Relaxed structures from a DFT study of cyclo[CH(SiH2)CHCHCHCH] adsorbed on Si-terminated TiSi(210) (axes b < c < a)

They can include metastable forms and reference structures, such as a clean host or a free molecule. Learned potentials proposed many of the starting structures, and made any amorphous part.

A slab (C5H7Si33Ti32), relaxed in rev-vdW-DF2 with the first 36 atoms held:
77
Lattice="10.9641 0 0 -4.5495 8.8918 0 0 0 25" pbc="T T F"
Si -0.157 1.901 6
Si 4.657 3.206 6
Si -2.432 6.347 6
Si 2.382 7.652 6
Ti 2.087 3.151 6.142
Ti 6.984 4.295 6.142
Ti -0.188 7.597 6.142
Ti 4.709 8.741 6.142
Ti 1.447 0.019 6.636
Ti 6.344 1.162 6.636
Ti -0.828 4.465 6.636
Ti 4.069 5.608 6.636
Si 3.774 1.107 6.778
Si 8.588 2.413 6.778
Si 1.499 5.553 6.778
Si 6.313 6.859 6.778
Si 8.401 0.67 8.426
Si 2.251 1.975 8.426
Si 6.126 5.116 8.426
Si -0.024 6.421 8.426
Ti -0.319 1.92 8.568
Ti 4.578 3.064 8.568
Ti -2.594 6.366 8.568
Ti 2.303 7.51 8.568
Ti 7.73 3.234 9.062
Ti 1.663 4.377 9.062
Ti 5.455 7.68 9.062
Ti -0.612 8.823 9.062
Si 6.182 1.181 9.204
Si -0.907 4.322 9.204
Si 3.907 5.627 9.204
Si -3.182 8.768 9.204
Si -0.155 0.744 10.852
Si 3.72 3.885 10.852
Si -2.43 5.19 10.852
Si 1.445 8.331 10.852
Ti 8.224 0.698 11.04
Ti 2.171 1.822 11.038
Ti 5.955 5.145 11.036
Ti -0.1 6.273 11.046
Ti 5.331 2.003 11.459
Ti -0.748 3.14 11.511
Ti 3.042 6.443 11.501
Ti -3.025 7.591 11.514
Si 7.631 3.132 11.643
Si 1.516 4.342 11.618
Si 5.343 7.583 11.617
Si -0.765 8.803 11.661
Ti 3.574 3.962 13.342
Ti -0.209 0.621 13.354
Ti -2.472 5.079 13.357
Ti 1.312 8.343 13.393
Si 1.315 2.717 13.506
Si 6.206 3.983 13.499
Si -0.977 7.163 13.52
Si 3.911 8.368 13.486
Ti 0.667 5.264 13.762
Ti 5.577 6.367 13.77
Ti 2.91 0.797 13.906
Ti 7.852 1.902 13.851
Si 5.132 1.955 13.967
Si -0.921 3.18 14.195
Si 2.975 6.279 14.164
Si -3.222 7.6 14.196
H 1.494 8.138 15.371
Si 6.145 0.788 15.633
H 7.601 1.273 15.931
H 1.729 1.458 16.354
C 2.791 1.534 16.602
H -1.116 8.314 16.584
C 3.666 0.479 16.709
C 3.469 2.756 17.002
H 3.022 3.749 16.975
C 4.99 1.004 17.167
C 4.744 2.458 17.376
H 5.507 3.164 17.701
H 5.439 0.452 18.01

A slab (C5H7Si33Ti32), relaxed in rev-vdW-DF2 with the first 36 atoms held:
77
Lattice="10.9641 0 0 -4.5495 8.8918 0 0 0 25" pbc="T T F"
Si -0.157 1.901 6
Si 4.657 3.206 6
Si -2.432 6.347 6
Si 2.382 7.652 6
Ti 2.087 3.151 6.142
Ti 6.984 4.295 6.142
Ti -0.188 7.597 6.142
Ti 4.709 8.741 6.142
Ti 1.447 0.019 6.636
Ti 6.344 1.162 6.636
Ti -0.828 4.465 6.636
Ti 4.069 5.608 6.636
Si 3.774 1.107 6.778
Si 8.588 2.413 6.778
Si 1.499 5.553 6.778
Si 6.313 6.859 6.778
Si 8.401 0.67 8.426
Si 2.251 1.975 8.426
Si 6.126 5.116 8.426
Si -0.024 6.421 8.426
Ti -0.319 1.92 8.568
Ti 4.578 3.064 8.568
Ti -2.594 6.366 8.568
Ti 2.303 7.51 8.568
Ti 7.73 3.234 9.062
Ti 1.663 4.377 9.062
Ti 5.455 7.68 9.062
Ti -0.612 8.823 9.062
Si 6.182 1.181 9.204
Si -0.907 4.322 9.204
Si 3.907 5.627 9.204
Si -3.182 8.768 9.204
Si -0.155 0.744 10.852
Si 3.72 3.885 10.852
Si -2.43 5.19 10.852
Si 1.445 8.331 10.852
Ti 8.234 0.699 11.022
Ti 2.166 1.818 11.028
Ti 5.961 5.133 11.034
Ti -0.095 6.272 11.027
Ti 5.328 2.018 11.502
Ti -0.745 3.146 11.49
Ti 3.044 6.434 11.512
Ti -2.999 7.603 11.505
Si 7.628 3.134 11.63
Si 1.52 4.338 11.618
Si 5.359 7.561 11.639
Si -0.753 8.831 11.678
Ti -0.249 0.601 13.343
Ti -2.463 5.048 13.342
Ti 3.593 3.94 13.351
Si -0.908 7.108 13.406
Ti 1.314 8.352 13.371
Si 3.851 8.359 13.429
Si 1.321 2.705 13.475
Si 6.182 3.941 13.527
Ti 7.876 1.91 13.789
Ti 0.681 5.238 13.764
Ti 5.585 6.404 13.868
Ti 2.904 0.754 14.059
Si 5.254 1.847 14.141
Si -3.136 7.524 14.15
Si -0.915 3.174 14.164
Si 2.943 6.298 14.205
Si 5.672 8.462 15.687
H 5.553 6.879 15.79
C -2.425 8.119 16.081
C 3.286 0.127 16.221
C 1.379 1.405 16.438
C 2.764 1.444 16.431
H -2.261 7.091 16.427
H 0.737 2.279 16.546
H 3.363 2.347 16.548
H -0.258 8.688 16.469
H 4.526 8.827 16.594
C -3.65 8.875 16.617
H -3.767 8.68 17.707

A slab (C5H7Si33Ti32), relaxed in rev-vdW-DF2 with the first 36 atoms held:
77
Lattice="10.9641 0 0 -4.5495 8.8918 0 0 0 25" pbc="T T F"
Si -0.157 1.901 6
Si 4.657 3.206 6
Si -2.432 6.347 6
Si 2.382 7.652 6
Ti 2.087 3.151 6.142
Ti 6.984 4.295 6.142
Ti -0.188 7.597 6.142
Ti 4.709 8.741 6.142
Ti 1.447 0.019 6.636
Ti 6.344 1.162 6.636
Ti -0.828 4.465 6.636
Ti 4.069 5.608 6.636
Si 3.774 1.107 6.778
Si 8.588 2.413 6.778
Si 1.499 5.553 6.778
Si 6.313 6.859 6.778
Si 8.401 0.67 8.426
Si 2.251 1.975 8.426
Si 6.126 5.116 8.426
Si -0.024 6.421 8.426
Ti -0.319 1.92 8.568
Ti 4.578 3.064 8.568
Ti -2.594 6.366 8.568
Ti 2.303 7.51 8.568
Ti 7.73 3.234 9.062
Ti 1.663 4.377 9.062
Ti 5.455 7.68 9.062
Ti -0.612 8.823 9.062
Si 6.182 1.181 9.204
Si -0.907 4.322 9.204
Si 3.907 5.627 9.204
Si -3.182 8.768 9.204
Si -0.155 0.744 10.852
Si 3.72 3.885 10.852
Si -2.43 5.19 10.852
Si 1.445 8.331 10.852
Ti 8.226 0.695 11.041
Ti 2.179 1.814 11.038
Ti 5.958 5.142 11.036
Ti -0.092 6.258 11.037
Ti 5.313 2.004 11.507
Ti -0.748 3.14 11.512
Ti 3.03 6.439 11.52
Ti -3.03 7.591 11.505
Si 7.623 3.132 11.628
Si 1.517 4.328 11.632
Si 5.338 7.581 11.626
Si -0.749 8.783 11.62
Ti 3.601 3.84 13.339
Ti -0.205 0.62 13.355
Ti -2.482 5.067 13.354
Ti 1.298 8.349 13.412
Si 1.299 2.711 13.515
Si 6.189 3.918 13.515
Si -0.975 7.152 13.459
Si 3.922 8.365 13.517
Ti 2.943 0.831 13.753
Ti 7.883 1.91 13.782
Ti 0.671 5.266 13.817
Ti 5.667 6.362 13.763
Si 5.235 1.855 14.171
Si -0.933 3.179 14.205
Si 3.115 6.192 14.166
Si -3.172 7.641 14.202
H 1.052 8.516 15.291
Si 1.437 7.001 15.603
H 0.457 5.753 15.722
H 3.906 8.295 17.161
C 2.857 8.393 17.433
C 1.894 7.273 17.458
C 6.732 0.658 17.717
H 7.159 1.661 17.717
H 2.199 6.303 17.873
C 0.613 7.887 17.897
C 5.351 0.348 17.998
H -0.311 7.335 18.057
H 4.582 1.082 18.235

A slab (C5H7Si33Ti32), relaxed in rev-vdW-DF2 with the first 36 atoms held:
77
Lattice="10.9641 0 0 -4.5495 8.8918 0 0 0 25" pbc="T T F"
Si -0.157 1.901 6
Si 4.657 3.206 6
Si -2.432 6.347 6
Si 2.382 7.652 6
Ti 2.087 3.151 6.142
Ti 6.984 4.295 6.142
Ti -0.188 7.597 6.142
Ti 4.709 8.741 6.142
Ti 1.447 0.019 6.636
Ti 6.344 1.162 6.636
Ti -0.828 4.465 6.636
Ti 4.069 5.608 6.636
Si 3.774 1.107 6.778
Si 8.588 2.413 6.778
Si 1.499 5.553 6.778
Si 6.313 6.859 6.778
Si 8.401 0.67 8.426
Si 2.251 1.975 8.426
Si 6.126 5.116 8.426
Si -0.024 6.421 8.426
Ti -0.319 1.92 8.568
Ti 4.578 3.064 8.568
Ti -2.594 6.366 8.568
Ti 2.303 7.51 8.568
Ti 7.73 3.234 9.062
Ti 1.663 4.377 9.062
Ti 5.455 7.68 9.062
Ti -0.612 8.823 9.062
Si 6.182 1.181 9.204
Si -0.907 4.322 9.204
Si 3.907 5.627 9.204
Si -3.182 8.768 9.204
Si -0.155 0.744 10.852
Si 3.72 3.885 10.852
Si -2.43 5.19 10.852
Si 1.445 8.331 10.852
Ti 8.229 0.702 11.027
Ti 2.167 1.826 11.028
Ti 5.954 5.127 11.018
Ti -0.098 6.265 11.029
Ti 5.319 2.019 11.503
Ti -0.763 3.135 11.514
Ti 3.069 6.439 11.527
Ti -2.993 7.585 11.468
Si 1.509 4.333 11.616
Si -0.751 8.806 11.604
Si 7.607 3.148 11.656
Si 5.396 7.54 11.659
Ti 3.543 3.881 13.328
Ti -2.476 5.086 13.35
Si 3.886 8.379 13.312
Ti -0.244 0.613 13.393
Ti 1.312 8.403 13.389
Si 1.277 2.704 13.538
Si 6.149 3.988 13.537
Si -0.942 7.174 13.487
Ti 2.931 0.817 13.745
Ti 0.599 5.225 13.742
Ti 7.817 1.894 13.832
Ti 5.496 6.458 14.091
Si -3.153 7.632 14.073
Si 5.176 1.894 14.155
Si -0.964 3.172 14.194
Si 2.865 6.278 14.185
Si 7.19 0.038 15.678
H 7.865 1.465 15.759
C 3.861 6.308 16.051
C 5.452 7.995 16.082
H 10.49 0.078 16.181
C 5.213 5.709 16.255
C 6.124 6.772 16.363
C 3.991 7.795 16.436
H 5.396 4.667 16.506
H 3.06 5.734 16.534
H 7.181 6.659 16.595
H 6.146 0.134 16.758
H 3.873 7.907 17.54
